Relaxed crystal structures

Zr2CoH5 (P4/ncc), relaxed in r2SCAN:
{"group": "P4/ncc", "origin": 2, "cell": {"a": 6.859, "c": 5.699}, "sites": [["Zr", "8f", 0.0885, 0.9115, 0.25], ["Co", "4c", 0.25, 0.25, 0.014], ["H", "4b", 0.75, 0.25, 0], ["H", "16g", 0.0347, 0.1642, 0.07]]}

Zr4H15 (I-43d), relaxed in r2SCAN:
{"group": "I-43d", "cell": {"a": 8.071}, "sites": [["Zr", "16c", 0.2028, 0.2028, 0.2028], ["H", "12a", 0.375, 0, 0.25], ["H", "48e", 0.3704, 0.214, 0.3992]]}

ZrCoH6 (F-43m), relaxed in r2SCAN:
{"group": "F-43m", "cell": {"a": 6.211}, "sites": [["Zr", "4c", 0.25, 0.25, 0.25], ["Co", "4a", 0, 0, 0], ["H", "24f", 0.2494, 0, 0]]}

ZrV2H6 (I4/mmm), relaxed in r2SCAN:
{"group": "I4/mmm", "cell": {"a": 3.153, "c": 13.462}, "sites": [["Zr", "2a", 0, 0, 0], ["V", "4e", 0, 0, 0.3232], ["H", "4d", 0, 0.5, 0.25], ["H", "8g", 0, 0.5, 0.0987]]}

ZrV2H6 (I4/mmm), no spin, relaxed in r2SCAN:
{"group": "I4/mmm", "cell": {"a": 3.084, "c": 13.388}, "sites": [["Zr", "2a", 0, 0, 0], ["V", "4e", 0, 0, 0.321], ["H", "4d", 0, 0.5, 0.25], ["H", "8g", 0, 0.5, 0.1022]]}

ZrRe2H4 (I41/a), relaxed in r2SCAN:
{"group": "I4_1/a", "origin": 2, "cell": {"a": 5.544, "c": 7.948}, "sites": [["Zr", "4a", 0, 0.25, 0.125], ["Re", "8d", 0, 0, 0.5], ["H", "16f", 0.1883, 0.0653, 0.9332]]}

ZrTa4H5 (Cccm), relaxed in r2SCAN:
{"group": "Cccm", "cell": {"a": 3.575, "b": 24.08, "c": 4.938}, "sites": [["Zr", "4e", 0.25, 0.25, 0], ["Ta", "8l", 0.2509, 0.0486, 0], ["Ta", "8l", 0.7553, 0.1455, 0], ["H", "4a", 0, 0, 0.25], ["H", "8h", 0, 0.1944, 0.25], ["H", "8h", 0, 0.4027, 0.25]]}

ZrV2H4 (Fd-3m), no spin, relaxed in r2SCAN:
{"group": "Fd-3m", "origin": 2, "cell": {"a": 7.817}, "sites": [["Zr", "8a", 0.125, 0.125, 0.125], ["V", "16d", 0.5, 0.5, 0.5], ["H", "32e", 0.2714, 0.2714, 0.2714]]}

ZrV3H4 (R-3m), no spin, relaxed in r2SCAN:
{"group": "R-3m", "cell": {"a": 10.82, "c": 13.257}, "sites": [["V", "6c", 0, 0, 0.1093], ["Zr", "18h", 0.5057, 0.4943, 0.1282], ["V", "3b", 0, 0, 0.5], ["V", "9d", 0.5, 0, 0.5], ["V", "18f", 0.2344, 0, 0], ["V", "18h", 0.252, 0.748, -0.0061], ["H", "18h", 0.4979, 0.5021, 0.2738], ["H", "18h", 0.4046, 0.5954, 0.0752], ["H", "36i", 0.6972, 0.6058, 0.0736]]}

ZrV2H3 (R-3), relaxed in r2SCAN:
{"group": "R-3", "cell": {"a": 5.384, "c": 13.452}, "sites": [["Zr", "6c", 0, 0, 0.1212], ["V", "3b", 0, 0, 0.5], ["V", "9e", 0.5, 0, 0], ["H", "18f", 0.6258, 0.6203, 0.1215]]}

ZrV2H3 (P4/nmm), relaxed in r2SCAN:
{"group": "P4/nmm", "origin": 2, "cell": {"a": 3.158, "c": 11.395}, "sites": [["Zr", "2c", 0.25, 0.25, 0.1167], ["V", "2c", 0.25, 0.25, 0.6831], ["V", "2c", 0.25, 0.25, 0.4399], ["H", "2a", 0.75, 0.25, 0], ["H", "4f", 0.75, 0.25, 0.2309]]}

ZrV2H3 (R3m), relaxed in r2SCAN:
{"group": "R3m", "cell": {"a": 5.473, "c": 13.218}, "sites": [["Zr", "3a", 0, 0, 0.125], ["Zr", "3a", 0, 0, 0.8717], ["V", "3a", 0, 0, 0.5007], ["V", "9b", 0.5092, 0.4908, -0.0027], ["H", "9b", 0.1992, 0.8008, 0.0739], ["H", "9b", 0.8701, 0.1299, 0.2502]]}
